Relaxed structures: Fm-3m ZrN(100) on Fm-3m ZrB12(100)

5 cells of ZrN(100) on 2 of ZrB12(100), with [031] along [001]; the film is strained by +2.0% and +2.0% in the plane and −0.4% along its normal. The learned potential PET-MAD placed the film on the substrate, for up to three pairs of terminations. DFT then relaxed up to 6 Å on each side of the interface, with the rest of the substrate held and the rest of the film rigid, and the same atoms of each slab alone.

The interface (72 B, 30 N and 36 Zr atoms), relaxed in r2SCAN+rVV10:
138
Lattice="5.2242 5.2242 0 -5.2242 5.2242 0 0 0 38.4" pbc="T T F"
B -0.256 1.526 7.551
B -1.548 5.499 7.56
B 3.676 5.499 7.56
B -0.255 6.75 7.551
B -0.059 3.155 7.832
B -3.195 5.296 7.78
B 2.029 5.296 7.78
B -0.059 8.38 7.832
Zr -2.573 7.782 7.984
Zr 2.651 7.782 7.984
B -4.232 4.239 8.706
B 0.992 4.239 8.706
B -0.902 4.308 8.784
B -4.302 6.114 8.795
B 0.922 6.114 8.795
B -0.902 9.532 8.784
B -0.831 0.838 9.027
B -0.831 6.062 9.027
B -1.7 3.491 10.081
B 1.741 3.482 10.057
B -3.491 6.925 10.089
B 1.733 6.925 10.089
B -1.701 8.715 10.081
B 1.741 8.707 10.057
B -1.706 1.706 10.183
B -1.706 6.931 10.183
B 0.857 2.624 11.345
B -2.622 4.366 11.343
B 2.602 4.366 11.343
Zr -5.217 5.228 11.336
Zr 0.007 5.228 11.336
B 0.857 7.848 11.345
B -0.825 2.647 11.37
B -2.645 6.048 11.37
B 2.579 6.048 11.37
B -0.825 7.872 11.37
B -1.726 1.726 12.612
B 1.726 1.726 12.612
B -3.498 3.498 12.612
B -1.726 3.498 12.612
B 1.726 3.498 12.612
B 3.498 3.498 12.612
B -1.726 6.95 12.612
B 1.726 6.95 12.612
B -4.303 4.309 13.824
B 0.898 4.334 13.819
B -0.877 4.375 13.798
B -4.35 6.078 13.797
B -0.917 6.136 13.81
B 0.85 6.107 13.812
B 4.328 6.114 13.81
B -0.853 9.572 13.808
Zr -2.57 2.612 14.783
Zr 2.556 2.626 14.782
B -0.025 1.766 15.054
B 0.016 3.454 15.052
B -3.446 5.162 15.092
B 1.769 5.22 15.068
B 3.463 5.238 15.071
B -1.769 5.308 15.094
B -0.129 6.997 15.081
B 0.106 8.666 15.077
B -1.019 4.208 16.227
B -4.203 6.242 16.231
B 0.963 6.308 16.214
B -0.961 9.367 16.223
B 0.654 4.6 16.442
B 4.574 5.848 16.449
B -4.514 4.572 16.612
B -0.709 5.88 16.605
B 1.762 3.643 17.11
B 3.464 6.809 17.107
B 1.974 2.03 17.203
B -1.974 3.198 17.201
B 1.896 7.276 17.272
B -1.895 8.402 17.277
B -3.465 3.677 17.886
B -1.759 6.774 17.887
Zr -0.986 4.602 19.009
Zr -4.234 5.852 19.009
Zr -0.001 7.84 19.284
Zr 2.041 3.682 19.392
N -3.258 3.82 19.44
N -1.965 6.633 19.442
Zr 3.184 6.766 19.39
N 4.221 4.785 19.512
N 1.005 5.667 19.51
N -0.001 2.615 19.565
Zr -3.139 3.709 21.643
N 2.097 3.665 21.645
N -1.057 4.695 21.6
N -4.166 5.758 21.6
Zr -2.085 6.744 21.645
N 3.127 6.788 21.643
N 0.001 7.838 21.57
Zr 0 2.614 21.69
Zr 4.208 4.702 21.673
Zr 1.017 5.75 21.672
N 0 2.615 23.947
N -3.134 3.659 23.947
Zr 2.09 3.659 23.947
Zr -1.045 4.704 23.947
N 4.179 4.704 23.947
Zr -4.179 5.749 23.947
N 1.045 5.749 23.947
N -2.09 6.794 23.947
Zr 3.135 6.794 23.947
Zr 0 7.839 23.947
Zr 0 2.615 26.227
Zr -3.134 3.659 26.227
N 2.09 3.659 26.227
N -1.045 4.704 26.227
Zr 4.179 4.704 26.227
N -4.179 5.749 26.227
Zr 1.045 5.749 26.227
Zr -2.09 6.794 26.227
N 3.135 6.794 26.227
N 0 7.839 26.227
N 0.002 2.613 28.525
N -3.133 3.658 28.525
Zr 2.089 3.66 28.49
Zr -1.045 4.704 28.49
N 4.181 4.703 28.525
Zr -4.179 5.749 28.49
N 1.047 5.748 28.525
N -2.088 6.793 28.525
Zr 3.134 6.794 28.49
Zr 0 7.839 28.49
Zr 0.001 2.615 30.661
Zr -3.134 3.66 30.661
Zr 4.18 4.704 30.661
Zr 1.046 5.749 30.661
Zr -2.089 6.794 30.661
N 2.093 3.659 30.842
N -1.041 4.704 30.842
N -4.176 5.749 30.842
N 3.138 6.794 30.842
N 0.004 7.838 30.842

The strained slab of Fm-3m ZrN(100) alone (30 N and 30 Zr atoms), relaxed in r2SCAN+rVV10:
60
Lattice="5.2242 5.2242 0 -5.2242 5.2242 0 0 0 25.6" pbc="T T F"
N -0.005 2.613 7.088
N -3.14 3.658 7.088
N 4.174 4.703 7.088
N 1.04 5.748 7.088
N -2.095 6.793 7.088
Zr 2.084 3.658 7.226
Zr -1.051 4.703 7.226
Zr -4.185 5.748 7.226
Zr 3.129 6.792 7.226
Zr -0.006 7.837 7.226
N 2.084 3.658 9.349
N -1.051 4.703 9.349
N -4.185 5.748 9.349
N 3.129 6.793 9.349
N -0.006 7.837 9.349
Zr -0.006 2.613 9.422
Zr -3.14 3.658 9.422
Zr 4.174 4.703 9.422
Zr 1.039 5.748 9.422
Zr -2.095 6.793 9.422
N -0.006 2.613 11.66
N -3.14 3.658 11.66
Zr 2.084 3.658 11.66
Zr -1.051 4.703 11.66
N 4.173 4.703 11.66
Zr -4.185 5.748 11.66
N 1.039 5.748 11.66
N -2.096 6.793 11.66
Zr 3.128 6.793 11.66
Zr -0.006 7.838 11.66
Zr -0.006 2.613 13.94
Zr -3.14 3.658 13.94
N 2.084 3.658 13.94
N -1.051 4.703 13.94
Zr 4.173 4.703 13.94
N -4.185 5.748 13.94
Zr 1.039 5.748 13.94
Zr -2.096 6.793 13.94
N 3.128 6.793 13.94
N -0.006 7.838 13.94
N -0.004 2.612 16.238
N -3.139 3.657 16.238
Zr 2.083 3.659 16.203
Zr -1.051 4.703 16.203
N 4.175 4.702 16.238
Zr -4.186 5.748 16.203
N 1.041 5.747 16.238
N -2.094 6.792 16.238
Zr 3.128 6.793 16.203
Zr -0.006 7.838 16.203
Zr -0.005 2.614 18.374
Zr -3.14 3.659 18.374
Zr 4.174 4.703 18.374
Zr 1.04 5.748 18.374
Zr -2.095 6.793 18.374
N 2.087 3.658 18.555
N -1.047 4.703 18.555
N -4.182 5.748 18.555
N 3.132 6.793 18.555
N -0.002 7.837 18.555

The interface (72 B, 30 N and 36 Zr atoms), relaxed in r2SCAN+rVV10:
138
Lattice="5.2242 5.2242 0 -5.2242 5.2242 0 0 0 38.4" pbc="T T F"
B -0.99 4.23 7.393
B -4.226 6.218 7.393
B 0.999 6.218 7.393
B -0.99 9.454 7.393
B -0.59 0.591 7.462
B -4.633 4.636 7.451
B 0.591 4.636 7.451
B -0.59 5.815 7.462
B -1.958 3.268 8.24
B 3.266 3.268 8.24
B -3.261 7.184 8.236
B 1.963 7.184 8.236
B -1.579 1.582 8.444
B -3.643 3.642 8.436
B 1.581 3.642 8.436
B -1.579 6.807 8.444
B -0.846 2.639 9.651
B 0.852 2.583 9.651
B -2.592 4.377 9.652
B 2.632 4.377 9.652
B -2.642 6.074 9.651
B 2.582 6.074 9.651
B 0.852 7.808 9.651
B -0.846 7.863 9.651
Zr 0.001 5.222 9.893
Zr 0.002 10.446 9.893
B -1.737 1.74 10.926
B -1.714 3.511 10.913
B 1.741 3.483 10.93
B 3.51 3.511 10.913
B -3.506 6.939 10.916
B 1.718 6.939 10.916
B -1.737 6.964 10.926
B 1.741 8.707 10.93
B -0.886 0.886 12.129
B 0.886 0.886 12.129
B -4.338 4.338 12.129
B -0.886 4.338 12.129
B 0.886 4.338 12.129
B 4.338 4.338 12.129
B -0.886 6.111 12.129
B 0.886 6.111 12.129
B -0.008 1.83 13.317
Zr 2.615 2.635 13.321
B -3.403 5.184 13.35
B 3.419 5.23 13.338
Zr 2.566 7.805 13.263
B -0.048 3.499 13.432
B -1.728 5.173 13.45
B 1.756 5.238 13.393
B -0.018 6.984 13.414
B 0.04 8.651 13.355
B 0.872 0.89 14.499
B -0.936 0.971 14.508
B -0.864 9.577 14.536
B -4.275 4.312 14.588
B 0.902 4.366 14.676
B -0.888 6.118 14.729
B 0.893 6.134 14.684
B -0.846 4.364 14.839
B 1.666 1.772 15.661
B -1.765 1.903 15.703
B -1.716 8.725 15.707
B 1.711 3.524 15.889
B -1.785 6.92 15.916
B -3.488 3.565 15.964
B 1.706 6.966 15.961
B -1.623 3.63 16.268
Zr 5.184 5.207 16.602
B 2.884 4.331 17.044
Zr 0.448 5.208 16.987
B 2.95 6.115 16.982
B 0.595 7.91 16.986
B 0.859 2.316 17.054
B -2.999 6.373 17.13
B -0.944 2.224 17.196
B -2.733 4.63 17.228
B -1.194 8.057 17.198
Zr 2.186 2.951 19.164
Zr -1.117 3.897 19.297
N 0.955 5.064 19.402
Zr 3.213 6.085 19.415
Zr -3.997 5.094 19.527
Zr -0.032 7.227 19.476
N 0.056 1.837 19.692
N -2.009 6.135 19.684
N 2.113 8.12 19.678
N -0.921 9.33 19.655
N 2.132 2.987 21.722
N -0.993 4.009 21.729
Zr 1.056 5.029 21.708
N 3.159 6.088 21.75
Zr 0.064 1.938 21.783
N -4.12 5.053 21.772
Zr -2.03 6.121 21.795
N 0.052 7.149 21.763
Zr 2.159 8.183 21.788
Zr -1.013 9.253 21.793
N 0.049 1.922 24.078
Zr 2.139 2.966 24.078
Zr -0.995 4.011 24.078
Zr -4.13 5.056 24.078
N 1.094 5.056 24.078
N -2.04 6.101 24.078
Zr 3.184 6.101 24.078
Zr 0.049 7.146 24.078
N 2.139 8.191 24.078
N -0.995 9.236 24.078
Zr 0.049 1.922 26.358
N 2.139 2.966 26.358
N -0.995 4.011 26.358
N -4.13 5.056 26.358
Zr 1.094 5.056 26.358
Zr -2.04 6.101 26.358
N 3.184 6.101 26.358
N 0.049 7.146 26.358
Zr 2.139 8.191 26.358
Zr -0.995 9.236 26.358
Zr 2.139 2.967 28.621
Zr -0.996 4.011 28.621
Zr -4.13 5.056 28.621
Zr 3.184 6.101 28.621
Zr 0.049 7.146 28.621
N 0.051 1.92 28.656
N 1.096 5.055 28.656
N -2.039 6.1 28.656
N 2.141 8.189 28.656
N -0.994 9.234 28.656
Zr 0.05 1.922 30.792
Zr 1.095 5.056 30.792
Zr -2.039 6.101 30.792
Zr 2.14 8.191 30.792
Zr -0.995 9.236 30.792
N 2.143 2.966 30.973
N -0.992 4.011 30.973
N -4.126 5.056 30.973
N 3.188 6.101 30.973
N 0.053 7.146 30.973
